Relaxed structures: Fddd BaAu2P4(111) on I-42d CuInSe2(103)

2 cells of BaAu2P4(111) on 2 of CuInSe2(103), with [1-10] along [3-1-1]; the film is strained by +0.7% and −3.2% in the plane and +1.0% along its normal. The learned potential PET-MAD placed the film on the substrate, for up to three pairs of terminations. DFT then relaxed up to 6 Å on each side of the interface, with the rest of the substrate held and the rest of the film rigid, and the same atoms of each slab alone.

The interface (40 Au, 20 Ba, 28 Cu, 28 In, 80 P and 56 Se atoms), relaxed in r2SCAN+rVV10:
252
Lattice="2.893 10.4423 0 -11.5721 0 0 0 0 61.44" pbc="T T F"
Se -4.136 6.345 6.537
Se 1.65 6.345 6.537
Se -9.964 2.144 7.361
Se -4.178 2.144 7.361
In -5.3 4.49 7.596
In 0.486 4.49 7.596
Se -7.276 8.426 8.264
Se -1.49 8.426 8.264
In -11.188 0.287 8.59
In -5.402 0.287 8.59
Cu -8.875 6.506 8.636
Cu -3.089 6.506 8.636
Se -7.391 4.542 9.154
Se -1.605 4.542 9.154
Cu -8.807 2.543 9.435
Cu -3.021 2.543 9.435
Se -7.388 0.664 10.145
Se -1.602 0.664 10.145
In -5.801 8.8 10.354
In -0.015 8.8 10.354
Se -4.149 6.852 10.8
Se 1.637 6.852 10.8
In -5.823 4.88 11.206
In -0.037 4.88 11.206
Se -10.126 2.746 11.48
Se -4.34 2.746 11.48
Cu -5.789 0.86 11.957
Cu -0.003 0.86 11.957
Se -7.407 9.291 12.4
Se -1.621 9.291 12.4
Cu -8.679 7.282 12.802
Cu -2.893 7.282 12.802
Se -7.233 5.418 13.301
Se -1.446 5.418 13.301
In -8.679 3.263 13.606
In -2.893 3.263 13.606
Se -7.058 1.254 14.009
Se -1.272 1.254 14.009
In -5.786 9.687 14.411
In 0 9.687 14.411
Se -4.34 7.532 14.716
Se 1.446 7.532 14.716
Cu -5.786 5.668 15.215
Cu 0 5.668 15.215
Se -10.3 3.658 15.617
Se -4.514 3.658 15.617
Cu -5.786 1.649 16.019
Cu 0 1.649 16.019
Se -7.233 10.227 16.519
Se -1.447 10.227 16.519
In -8.679 8.072 16.824
In -2.893 8.072 16.824
Se -7.058 6.063 17.226
Se -1.272 6.063 17.226
In -8.679 4.053 17.628
In -2.893 4.053 17.628
Se -7.233 1.898 17.933
Se -1.446 1.898 17.933
Cu -8.679 0.034 18.432
Cu -2.893 0.034 18.432
Se -4.514 8.467 18.835
Se 1.272 8.467 18.835
Cu -5.786 6.458 19.237
Cu 0 6.458 19.237
Se -10.126 4.593 19.736
Se -4.34 4.593 19.736
In -5.786 2.439 20.041
In 0 2.439 20.041
Se -9.951 0.429 20.443
Se -4.165 0.429 20.443
In -8.679 8.862 20.845
In -2.893 8.862 20.845
Se -7.233 6.707 21.15
Se -1.447 6.707 21.15
Cu -8.679 4.843 21.65
Cu -2.893 4.843 21.65
Se -7.407 2.834 22.052
Se -1.621 2.834 22.052
Cu -8.679 0.824 22.454
Cu -2.893 0.824 22.454
Se -4.34 9.402 22.953
Se 1.446 9.402 22.953
In -5.786 7.248 23.259
In 0 7.248 23.259
Se -9.959 5.236 23.636
Se -4.121 5.264 23.677
In -5.713 3.229 24.006
In -0.028 3.264 24.065
Se -10.268 1.019 24.261
Se -4.314 1.042 24.349
Cu -2.774 9.526 24.822
Cu -8.862 9.655 25.026
Se -7.442 7.689 25.189
Se -1.506 7.576 25.386
Cu -8.797 5.756 25.667
Cu -2.965 5.668 25.779
Se -7.315 3.846 26
In -8.673 1.624 26.189
Se -1.454 3.764 26.211
In -2.751 1.465 26.406
Se -4.164 10.09 26.73
Se 1.614 9.935 27.142
Cu -5.385 4.127 27.268
In -5.948 8.142 27.305
Cu 0.485 3.926 27.61
In 0.009 7.859 27.629
Se -4.275 6.1 27.737
Se -9.844 5.922 27.785
Se -10.206 1.724 28.333
Se -4.574 2.144 28.268
Cu -2.429 10.255 28.334
Cu -0.67 2.335 29.443
Au -7.117 9.091 29.446
Au -9.144 3.824 29.489
P -1.687 8.447 29.474
P -2.815 2.824 29.817
Ba -7.603 0.826 30.201
Ba -6.415 5.958 30.172
Au -2.823 5.097 30.313
Au -1.014 10.304 30.702
P -2.143 7.137 31.223
P 1.665 7.516 31.227
P 0.003 2.331 31.617
P -3.443 1.922 31.701
P -8.728 4.307 31.734
P -7.274 9.607 31.783
P -0.49 0.256 31.941
P -5.443 2.866 31.94
P 1.02 5.562 31.892
P -4.049 8.124 31.857
P -9.488 2.37 32.376
P -8.042 7.649 32.377
Au -4.944 4.956 32.905
Au -3.444 10.141 32.941
Ba -0.249 8.989 33.538
Ba -1.771 4.103 33.578
P -4.725 7.151 33.714
P -6.199 1.905 33.775
Au -0.65 0.743 34.249
Au 0.886 5.936 34.237
Au -10.023 2.901 34.617
Au -8.575 8.139 34.616
P -4.356 1.796 35.016
P -2.91 7.017 35.016
Ba -7.466 5.016 35.076
Ba -6.02 10.237 35.076
Au -4.183 3.953 35.908
Au -2.736 9.174 35.908
P -1.252 1.234 36.448
P 0.194 6.455 36.448
P -5.098 0.803 36.838
P -3.651 6.025 36.838
P -10.203 3.307 36.938
P -8.756 8.528 36.938
P -0.505 4.473 37.036
P 0.941 9.695 37.036
P -7.057 1.757 37.136
P -5.611 6.978 37.136
P -10.908 1.329 37.526
P -9.462 6.55 37.526
Au -6.536 3.828 38.076
Au -5.089 9.049 38.076
Ba -3.257 2.759 38.915
Ba -1.811 7.98 38.915
P -7.8 0.766 38.96
P -6.354 5.988 38.96
Au -0.753 4.828 39.373
Au 0.694 10.049 39.373
Au 0.012 1.748 39.766
Au 1.458 6.969 39.766
P -5.955 0.594 40.179
Ba -9.065 3.814 40.24
P -4.508 5.816 40.179
Ba -7.618 9.035 40.24
Au -5.781 2.751 41.072
Au -4.334 7.973 41.072
P -2.85 0.032 41.612
P -1.404 5.253 41.612
P -5.249 4.823 42.002
P -3.803 10.044 42.002
P -0.229 2.105 42.102
P 1.218 7.326 42.102
P -2.103 3.272 42.2
P -0.657 8.493 42.2
P -8.656 0.555 42.3
P -7.209 5.777 42.3
P -0.935 0.127 42.69
P 0.512 5.348 42.69
Au -8.134 2.626 43.24
Au -6.687 7.847 43.24
Ba -4.855 1.557 44.078
P -7.952 4.786 44.124
Ba -3.409 6.778 44.078
P -6.506 10.007 44.124
Au -2.351 3.626 44.537
Au -0.905 8.847 44.537
Au -1.586 0.546 44.93
Au -0.14 5.767 44.93
P -6.106 4.614 45.343
P -4.66 9.835 45.343
Ba -10.663 2.612 45.404
Ba -9.216 7.834 45.404
Au -7.379 1.55 46.236
Au -5.932 6.771 46.236
P -3.002 4.052 46.776
P -1.555 9.273 46.776
P -6.847 3.621 47.166
P -5.401 8.843 47.166
P -1.827 0.903 47.266
P -0.38 6.124 47.266
P -3.702 2.07 47.364
P -2.255 7.291 47.364
P -8.807 4.575 47.464
P -7.361 9.796 47.464
P -1.086 4.147 47.854
P 0.36 9.368 47.854
Au -9.732 1.425 48.404
Au -8.286 6.646 48.404
Ba -6.453 0.355 49.242
Ba -5.007 5.577 49.242
P -9.55 3.584 49.288
P -8.104 8.806 49.288
Au -3.853 2.381 49.692
Au -2.407 7.603 49.692
Au -1.709 4.537 50.108
Au -0.263 9.758 50.108
P -7.661 3.451 50.45
P -6.215 8.672 50.45
Ba -0.683 1.45 50.985
Ba 0.764 6.671 50.985
Au -8.945 0.399 51.329
Au -7.498 5.62 51.329
P -4.306 2.785 51.958
P -2.859 8.006 51.958
P -8.306 2.432 52.273
P -6.859 7.653 52.273
P -5.083 0.846 52.531
P -1.85 4.825 52.477
P -3.637 6.067 52.531
P -0.404 10.046 52.477
P -10.006 3.618 53.036
P -8.559 8.839 53.036
P -2.578 2.956 53.303
P -1.131 8.177 53.303
Au -10.819 0.466 53.89
Au -9.372 5.687 53.89
Ba -6.176 4.31 54.041
Ba -4.729 9.531 54.041
P 0.6 2.619 54.615
P 2.047 7.84 54.615
Au -5.267 1.23 54.859
Au -3.821 6.451 54.859

The strained slab of Fddd BaAu2P4(111) alone (40 Au, 20 Ba and 80 P atoms), relaxed in r2SCAN+rVV10:
140
Lattice="2.893 10.4423 0 -11.5721 0 0 0 0 40.32" pbc="T T F"
P -2.757 8.722 7.425
Au -7.224 9.411 7.489
Au -8.079 4.464 7.798
Ba -5.407 6.669 7.994
Ba -7.641 1.066 8.279
Au -4.462 0.048 8.448
P -2.049 2.944 8.421
P 0.036 2.159 8.857
Au -2.37 5.244 8.904
P -2.352 7.559 9.25
P 1.567 7.658 9.235
P -3.399 1.746 9.702
P 0.897 5.7 9.832
P -7.35 9.662 9.821
P -0.574 0.301 9.861
P -5.251 2.983 9.923
P -8.877 4.475 10.001
P -4.209 8.293 10.206
P -9.839 2.563 10.324
P -8.076 7.665 10.289
Au -4.866 5.056 10.916
Au -3.588 10.376 11.039
Ba -0.356 9.232 11.424
P -6.16 2.126 11.758
Ba -1.723 3.84 11.789
P -4.85 7.162 11.962
Au -0.613 0.739 12.224
Au 0.804 6.025 12.22
Au -10.126 2.935 12.627
Au -8.57 8.162 12.593
P -4.37 1.784 13.036
P -2.923 7.005 13.036
Ba -7.48 5.003 13.096
Ba -6.033 10.225 13.096
Au -4.196 3.941 13.928
Au -2.75 9.162 13.928
P -1.266 1.221 14.469
P 0.181 6.443 14.469
P -5.111 0.791 14.858
P -3.664 6.012 14.858
P -10.216 3.294 14.958
P -8.769 8.515 14.958
P -0.519 4.461 15.056
P 0.928 9.682 15.056
P -7.071 1.745 15.156
P -5.624 6.966 15.156
P -10.922 1.316 15.546
P -9.475 6.538 15.546
Au -6.549 3.815 16.097
Au -5.103 9.037 16.097
Ba -3.27 2.746 16.935
Ba -1.824 7.968 16.935
P -7.814 0.754 16.98
P -6.367 5.975 16.98
Au -0.766 4.815 17.393
Au 0.68 10.037 17.393
Au -0.002 1.735 17.787
Au 1.445 6.956 17.787
P -5.968 0.582 18.2
P -4.521 5.803 18.2
Ba -9.078 3.802 18.26
Ba -7.631 9.023 18.26
Au -5.794 2.739 19.092
Au -4.348 7.96 19.092
P -2.864 0.02 19.633
P -1.417 5.241 19.633
P -5.263 4.811 20.022
P -3.816 10.032 20.022
P -0.242 2.092 20.122
P 1.205 7.314 20.122
P -2.117 3.259 20.22
P -0.67 8.48 20.22
P -8.669 0.543 20.32
P -7.222 5.764 20.32
P -0.948 0.115 20.71
P 0.499 5.336 20.71
Au -8.147 2.614 21.261
Au -6.701 7.835 21.261
Ba -4.869 1.545 22.099
P -7.965 4.774 22.144
Ba -3.422 6.766 22.099
P -6.519 9.995 22.144
Au -2.365 3.614 22.557
Au -0.918 8.835 22.557
Au -1.6 0.533 22.951
Au -0.153 5.755 22.951
Ba -10.676 2.6 23.424
P -6.12 4.602 23.364
Ba -9.229 7.821 23.424
P -4.673 9.823 23.364
Au -7.392 1.537 24.256
Au -5.946 6.759 24.256
P -3.015 4.039 24.797
P -1.569 9.261 24.797
P -6.861 3.609 25.186
P -5.414 8.83 25.186
P -1.84 0.891 25.286
P -0.394 6.112 25.286
P -3.715 2.058 25.384
P -2.268 7.279 25.384
P -8.821 4.562 25.484
P -7.374 9.784 25.484
P -1.099 4.134 25.875
P 0.347 9.355 25.875
Au -9.745 1.412 26.425
Au -8.299 6.633 26.425
Ba -6.467 0.343 27.263
P -9.564 3.572 27.308
Ba -5.02 5.564 27.263
P -8.117 8.793 27.308
Au -3.867 2.369 27.712
Au -2.42 7.59 27.712
Au -1.723 4.524 28.128
Au -0.276 9.745 28.128
P -7.675 3.439 28.471
P -6.228 8.66 28.471
Ba -0.696 1.437 29.006
Ba 0.75 6.658 29.006
Au -8.958 0.386 29.349
Au -7.512 5.607 29.349
P -4.319 2.772 29.978
P -2.873 7.993 29.978
P -8.319 2.419 30.294
P -6.872 7.64 30.294
P -1.864 4.812 30.497
P -0.417 10.034 30.497
P -5.097 0.833 30.551
P -3.65 6.055 30.551
P -10.019 3.606 31.057
P -8.573 8.827 31.057
P -2.591 2.944 31.323
P -1.145 8.165 31.323
Au -10.832 0.453 31.91
Au -9.386 5.674 31.91
Ba -6.189 4.298 32.061
Ba -4.742 9.519 32.061
P 0.587 2.607 32.636
P 2.033 7.828 32.636
Au -5.28 1.218 32.879
Au -3.834 6.439 32.879

The interface (40 Au, 20 Ba, 28 Cu, 28 In, 80 P and 56 Se atoms), relaxed in r2SCAN+rVV10:
252
Lattice="2.893 10.4423 0 -11.5721 0 0 0 0 61.44" pbc="T T F"
Se -7.061 4.413 6.583
Se -1.275 4.413 6.583
Se -7.048 0.731 7.378
Se -1.262 0.731 7.378
Cu -8.579 5.796 7.447
Cu -2.793 5.796 7.447
Cu -8.25 2.751 7.794
Cu -2.464 2.751 7.794
In -5.336 9.316 8.523
In 0.45 9.316 8.523
Se -4.283 6.925 8.699
Se 1.503 6.925 8.699
In -5.892 4.821 8.82
In -0.106 4.821 8.82
Se -10.145 2.701 9.226
Se -4.359 2.701 9.226
Cu -6.027 0.83 9.532
Cu -0.241 0.83 9.532
Se -7.405 9.345 10.091
Se -1.619 9.345 10.091
Cu -8.576 7.281 10.582
Cu -2.79 7.281 10.582
Se -7.207 5.368 11.035
Se -1.421 5.368 11.035
In -8.709 3.25 11.319
In -2.923 3.25 11.319
Se -7.054 1.246 11.705
Se -1.268 1.246 11.705
In -5.786 9.687 12.141
In 0 9.687 12.141
Se -4.34 7.532 12.446
Se 1.446 7.532 12.446
Cu -5.786 5.668 12.945
Cu 0 5.668 12.945
Se -10.3 3.658 13.348
Se -4.514 3.658 13.348
Cu -5.786 1.649 13.75
Cu 0 1.649 13.75
Se -7.233 10.227 14.249
Se -1.447 10.227 14.249
In -8.679 8.072 14.554
In -2.893 8.072 14.554
Se -7.058 6.063 14.956
Se -1.272 6.063 14.956
In -8.679 4.053 15.358
In -2.893 4.053 15.358
Se -7.233 1.898 15.663
Se -1.446 1.898 15.663
Cu -8.679 0.034 16.163
Cu -2.893 0.034 16.163
Se -4.514 8.467 16.565
Se 1.272 8.467 16.565
Cu -5.786 6.458 16.967
Cu 0 6.458 16.967
Se -10.126 4.593 17.466
Se -4.34 4.593 17.466
In -5.786 2.439 17.771
In 0 2.439 17.771
Se -9.951 0.429 18.174
Se -4.165 0.429 18.174
In -8.679 8.862 18.576
In -2.893 8.862 18.576
Se -7.233 6.707 18.881
Se -1.447 6.707 18.881
Cu -8.679 4.843 19.38
Cu -2.893 4.843 19.38
Se -7.407 2.834 19.782
Se -1.621 2.834 19.782
Cu -8.679 0.824 20.184
Cu -2.893 0.824 20.184
Se -4.34 9.402 20.684
Se 1.446 9.402 20.684
In -5.786 7.248 20.989
In 0 7.248 20.989
Se -9.951 5.238 21.391
Se -4.165 5.238 21.391
In -5.786 3.229 21.793
In 0 3.229 21.793
Se -10.126 1.074 22.098
Se -4.34 1.074 22.098
Cu -8.679 9.652 22.598
Cu -2.893 9.652 22.598
Se -7.407 7.643 23
Se -1.621 7.643 23
Cu -8.744 5.656 23.454
Cu -2.954 5.671 23.457
Se -1.5 3.8 23.867
Se -7.187 3.85 23.909
In -8.584 1.664 24.118
In -2.946 1.667 24.258
Se 1.465 10.001 24.502
Se -4.123 10.072 24.569
In -5.651 7.98 24.925
In -0.197 8.056 25.152
Se 1.283 5.908 25.298
Se -4.217 5.911 25.502
Se -10.425 2.122 25.875
Cu -5.771 4.111 25.898
Cu -0.286 4.126 25.968
Cu -11.518 0.013 26.281
Se -4.525 2.053 26.276
Cu -2.766 10.376 26.529
Se -7.081 8.735 26.906
In -8.9 6.872 27.309
Se -1.429 8.576 27.369
Se -7.296 4.698 27.706
In -8.928 2.653 27.92
In -2.962 6.458 27.908
Se -1.577 4.216 28.003
Se -7.208 0.692 28.285
Se -0.985 0.485 28.378
In -3.113 2.013 28.616
Au 0.358 2.583 29.432
Au 1.664 8.171 29.375
P -4.771 7.172 29.575
P -5.638 1.626 29.734
Ba -7.064 9.854 30.034
Au -5.611 3.859 30.423
Ba -8.923 5.163 30.455
Au -3.811 9.019 30.664
P -1.098 6.495 31.145
P -2.563 1.417 31.392
P -4.829 5.855 31.36
P -6.06 0.639 31.637
P 0.29 3.324 31.737
P -1.585 4.497 31.8
P 1.625 8.615 31.753
P -0.222 9.815 31.798
P -8.057 1.62 31.932
P -6.697 6.889 31.994
P -0.515 1.366 32.233
P 0.728 6.719 32.321
Au -7.584 3.693 32.949
Au -6.122 8.932 32.998
Ba -2.911 7.858 33.538
Ba -4.397 2.88 33.567
P -8.854 0.705 33.763
P -7.44 5.9 33.801
Au -1.751 4.764 34.182
Au -0.412 10.089 34.168
Au -1.088 1.719 34.541
Au 0.298 6.987 34.59
P -7.015 0.55 34.989
Ba -10.124 3.769 35.05
P -5.568 5.771 34.989
Ba -8.678 8.991 35.05
Au -6.841 2.707 35.882
Au -5.394 7.928 35.882
P -2.464 5.209 36.422
P -1.017 10.43 36.422
P -6.309 4.778 36.812
P -4.863 9.999 36.812
P -1.289 2.06 36.911
P 0.158 7.281 36.911
P -3.163 3.227 37.01
P -1.717 8.448 37.01
P -9.716 0.511 37.109
P -8.269 5.732 37.109
P -1.994 0.082 37.5
P -0.548 5.303 37.5
Au -9.194 2.581 38.05
Au -7.747 7.803 38.05
Ba -5.915 1.512 38.888
P -9.012 4.741 38.934
Ba -4.469 6.734 38.888
P -7.566 9.962 38.934
Au -3.411 3.581 39.346
Au -1.965 8.802 39.346
Au -2.646 0.501 39.74
Au -1.2 5.722 39.74
Ba -0.151 2.568 40.214
P -7.166 4.569 40.153
Ba 1.296 7.789 40.214
P -5.72 9.79 40.153
Au -8.439 1.505 41.045
Au -6.992 6.726 41.045
P -4.062 4.007 41.586
P -2.615 9.228 41.586
P -7.907 3.577 41.976
P -6.461 8.798 41.976
P -2.887 0.858 42.075
P -1.44 6.08 42.075
P -4.761 2.025 42.173
P -3.315 7.247 42.173
P -9.867 4.53 42.273
P -8.421 9.751 42.273
P -2.146 4.102 42.664
P -0.7 9.323 42.664
Au -10.792 1.38 43.214
Au -9.346 6.601 43.214
Ba -7.513 0.311 44.052
P 0.962 3.54 44.098
Ba -6.067 5.532 44.052
P 2.408 8.761 44.098
Au -5.009 2.38 44.51
Au -3.563 7.601 44.51
Au -2.798 4.521 44.904
Au -1.351 9.742 44.904
P -8.764 3.367 45.317
P -7.318 8.589 45.317
Ba -1.749 1.366 45.378
Ba -0.302 6.587 45.378
Au -10.037 0.303 46.209
Au -8.591 5.525 46.209
P -5.66 2.805 46.75
P -4.213 8.027 46.75
P -9.505 2.375 47.139
P -8.059 7.596 47.139
P -3.038 4.878 47.239
P -1.592 10.099 47.239
P -6.36 0.824 47.337
P -4.913 6.045 47.337
P 0.107 3.329 47.437
P 1.553 8.55 47.437
P -3.744 2.9 47.828
P -2.298 8.121 47.828
Au -0.818 0.178 48.378
Au 0.628 5.399 48.378
Ba -7.665 4.33 49.216
Ba -6.218 9.551 49.216
P -0.636 2.338 49.261
P 0.81 7.559 49.261
Au -6.512 1.135 49.666
Au -5.065 6.356 49.666
Au -4.367 3.29 50.082
Au -2.921 8.511 50.082
P -10.319 2.205 50.424
P -8.873 7.426 50.424
Ba -3.341 0.203 50.959
Ba -1.895 5.424 50.959
Au -10.156 4.373 51.303
Au -8.71 9.594 51.303
P -6.964 1.538 51.932
P -5.517 6.759 51.932
P -10.964 1.185 52.247
P -9.517 6.406 52.247
P -4.508 3.579 52.451
P -6.295 4.821 52.504
P -3.062 8.8 52.451
P -4.848 10.042 52.504
P -1.092 2.372 53.01
P 0.355 7.593 53.01
P -5.236 1.71 53.277
P -3.789 6.931 53.277
Au -0.458 4.44 53.864
Au 0.988 9.662 53.864
Ba -8.834 3.064 54.014
Ba -7.387 8.285 54.014
P -2.058 1.373 54.589
P -0.612 6.594 54.589
Au -6.479 5.205 54.833
Au -5.032 10.426 54.833

The interface (40 Au, 20 Ba, 28 Cu, 28 In, 80 P and 56 Se atoms), relaxed in r2SCAN+rVV10:
252
Lattice="2.893 10.4423 0 -11.5721 0 0 0 0 64" pbc="T T F"
Se -4.136 6.345 7.683
Se 1.65 6.345 7.683
Se -9.964 2.144 8.506
Se -4.178 2.144 8.506
In -5.3 4.49 8.741
In 0.486 4.49 8.741
Se -7.276 8.426 9.409
Se -1.49 8.426 9.409
In -11.188 0.287 9.735
In -5.402 0.287 9.735
Cu -8.875 6.506 9.781
Cu -3.089 6.506 9.781
Se -7.391 4.542 10.299
Se -1.605 4.542 10.299
Cu -8.807 2.543 10.581
Cu -3.021 2.543 10.581
Se -7.388 0.664 11.29
Se -1.602 0.664 11.29
In -5.801 8.8 11.499
In -0.015 8.8 11.499
Se -4.149 6.852 11.946
Se 1.637 6.852 11.946
In -5.823 4.88 12.352
In -0.037 4.88 12.352
Se -10.126 2.746 12.626
Se -4.34 2.746 12.626
Cu -5.789 0.86 13.102
Cu -0.003 0.86 13.102
Se -7.407 9.291 13.545
Se -1.621 9.291 13.545
Cu -8.679 7.282 13.947
Cu -2.893 7.282 13.947
Se -7.233 5.418 14.447
Se -1.446 5.418 14.447
In -8.679 3.263 14.752
In -2.893 3.263 14.752
Se -7.058 1.254 15.154
Se -1.272 1.254 15.154
In -5.786 9.687 15.556
In 0 9.687 15.556
Se -4.34 7.532 15.861
Se 1.446 7.532 15.861
Cu -5.786 5.668 16.36
Cu 0 5.668 16.36
Se -10.3 3.658 16.762
Se -4.514 3.658 16.762
Cu -5.786 1.649 17.165
Cu 0 1.649 17.165
Se -7.233 10.227 17.664
Se -1.447 10.227 17.664
In -8.679 8.072 17.969
In -2.893 8.072 17.969
Se -7.058 6.063 18.371
Se -1.272 6.063 18.371
In -8.679 4.053 18.773
In -2.893 4.053 18.773
Se -7.233 1.898 19.078
Se -1.446 1.898 19.078
Cu -8.679 0.034 19.578
Cu -2.893 0.034 19.578
Se -4.514 8.467 19.98
Se 1.272 8.467 19.98
Cu -5.786 6.458 20.382
Cu 0 6.458 20.382
Se -10.126 4.593 20.881
Se -4.34 4.593 20.881
In -5.786 2.439 21.186
In 0 2.439 21.186
Se -9.951 0.429 21.589
Se -4.165 0.429 21.589
In -8.679 8.862 21.991
In -2.893 8.862 21.991
Se -7.233 6.707 22.296
Se -1.447 6.707 22.296
Cu -8.679 4.843 22.795
Cu -2.893 4.843 22.795
Se -7.407 2.834 23.197
Se -1.621 2.834 23.197
Cu -8.679 0.824 23.599
Cu -2.893 0.824 23.599
Se -4.34 9.402 24.099
Se 1.446 9.402 24.099
In -5.786 7.248 24.404
In 0 7.248 24.404
Se -4.18 5.233 24.799
Se -9.914 5.255 24.805
In -5.8 3.252 25.21
In 0.019 3.251 25.201
Se -10.139 1.064 25.473
Se -4.365 1.088 25.474
Cu -8.611 9.578 26.034
Cu -2.872 9.657 25.983
Se -1.762 7.564 26.255
Se -7.276 7.65 26.543
Cu -8.677 5.689 26.841
Cu -3.138 5.649 26.952
Se -1.504 3.874 27.243
Se -7.199 3.794 27.338
In -8.624 1.611 27.54
In -2.92 1.697 27.549
Se -4.209 9.958 27.948
Se 1.447 10.002 27.876
In -0.362 8.057 28.389
Cu 0.463 4.114 28.54
Se 1.517 6.171 28.727
In -5.747 7.919 28.792
Se -4.308 5.803 29.051
Cu -5.426 0.226 29.334
Cu -8.279 10.188 29.263
Se -10.239 2.131 29.447
Cu -5.803 3.808 29.355
Se -4.127 2.041 29.792
Au -2.159 8.279 30.314
P -6.909 9.226 30.71
P -7.418 3.717 30.998
Ba -1.216 1.469 31.261
Au -7.872 5.897 31.64
Ba 0.485 6.808 31.594
Au -8.767 0.617 31.736
Au -5.221 4.885 31.717
P -3.269 8.302 32.411
P -7.253 7.958 32.48
P -8.107 2.616 32.771
P -5.238 1.054 33.108
P -10.111 3.583 33.085
P -1.836 5.145 33.059
P -3.715 6.262 33.076
P -0.496 10.34 33.078
P 2.456 8.905 33.184
P -4.659 3.119 33.304
P -2.508 3.186 33.631
P -1.394 8.445 33.611
Au -11.321 0.501 34.115
Au -9.755 5.65 34.188
Ba -5.224 9.813 34.666
P 0.567 2.681 34.891
Ba -6.718 4.779 34.978
P 1.871 7.861 35.032
Au -4.103 6.675 35.403
Au -5.567 1.46 35.451
Au -3.359 3.625 35.844
Au -1.979 8.872 35.83
P -9.267 2.5 36.234
P -7.821 7.721 36.234
Ba -2.252 0.499 36.294
Ba -0.805 5.72 36.294
Au -9.093 4.657 37.126
Au -7.647 9.879 37.126
P -6.163 1.938 37.667
P -4.716 7.159 37.667
P -10.008 1.508 38.056
P -8.562 6.729 38.056
P -3.541 4.011 38.156
P -2.095 9.232 38.156
P -5.416 5.178 38.254
P -3.969 10.399 38.254
P -0.396 2.461 38.354
P 1.05 7.682 38.354
P -4.247 2.033 38.745
P -2.8 7.254 38.745
Au 0.126 4.532 39.295
Au 1.572 9.753 39.295
Ba -8.168 3.463 40.133
Ba -6.721 8.684 40.133
P -1.139 1.471 40.178
P 0.308 6.692 40.178
Au -7.11 0.311 40.591
Au -5.664 5.532 40.591
Au -4.899 2.452 40.985
Au -3.452 7.673 40.985
P -10.865 1.298 41.398
P -9.419 6.52 41.398
Ba -2.403 4.518 41.459
Ba -0.957 9.74 41.459
Au 0.881 3.456 42.29
Au 2.327 8.677 42.29
P -7.761 0.736 42.831
P -6.314 5.958 42.831
P -0.034 0.306 43.22
P 1.412 5.527 43.22
P -5.139 2.809 43.32
P -3.693 8.03 43.32
P -7.014 3.976 43.418
P -5.568 9.197 43.418
P -1.994 1.26 43.518
P -0.548 6.481 43.518
P -5.845 0.831 43.909
P -4.399 6.053 43.909
Au -1.473 3.33 44.459
Au -0.026 8.552 44.459
P -2.737 0.269 45.342
Ba -9.766 2.261 45.297
P -1.291 5.49 45.342
Ba -8.319 7.483 45.297
Au -7.262 4.33 45.755
Au -5.815 9.551 45.755
Au -6.497 1.25 46.149
Au -5.05 6.471 46.149
P -0.891 0.097 46.562
Ba -4.001 3.317 46.622
P 0.555 5.318 46.562
Ba -2.555 8.538 46.622
Au -0.717 2.254 47.454
Au 0.729 7.475 47.454
P -7.913 4.756 47.995
P -6.466 9.977 47.995
P -0.186 4.326 48.384
P 1.261 9.547 48.384
P -6.737 1.607 48.484
P -5.291 6.829 48.484
P -8.612 2.774 48.582
P -7.166 7.995 48.582
P -3.592 0.058 48.682
P -2.146 5.279 48.682
P -5.997 4.851 49.073
P -4.55 10.072 49.073
Au -3.071 2.129 49.623
Au -1.624 7.35 49.623
Ba 0.208 1.06 50.461
P -2.889 4.288 50.506
Ba 1.655 6.281 50.461
P -1.442 9.51 50.506
Au -8.863 3.113 50.897
Au -7.417 8.335 50.897
Au -6.705 5.217 51.298
Au -5.259 10.438 51.298
P -1.042 4.201 51.718
P 0.405 9.422 51.718
Ba -5.579 2.012 51.945
Ba -4.133 7.233 51.945
Au -2.35 1.174 52.546
Au -0.903 6.395 52.546
P -9.641 3.509 53.086
P -8.194 8.73 53.086
P -1.799 3.223 53.538
P -0.353 8.444 53.538
P -8.542 0.489 53.581
P -7.095 5.71 53.581
P -10.417 1.606 53.765
P -8.971 6.827 53.765
P -7.655 3.678 54.083
P -3.595 4.372 54.146
P -6.208 8.899 54.083
P -2.149 9.593 54.146
Au -4.4 1.216 55.029
Au -2.954 6.437 55.029
Ba 0.326 5.084 55.24
Ba 1.773 10.305 55.24
P -4.48 3.369 55.789
P -3.034 8.59 55.789
Au -8.145 3.806 56.302
Au -6.699 9.027 56.302
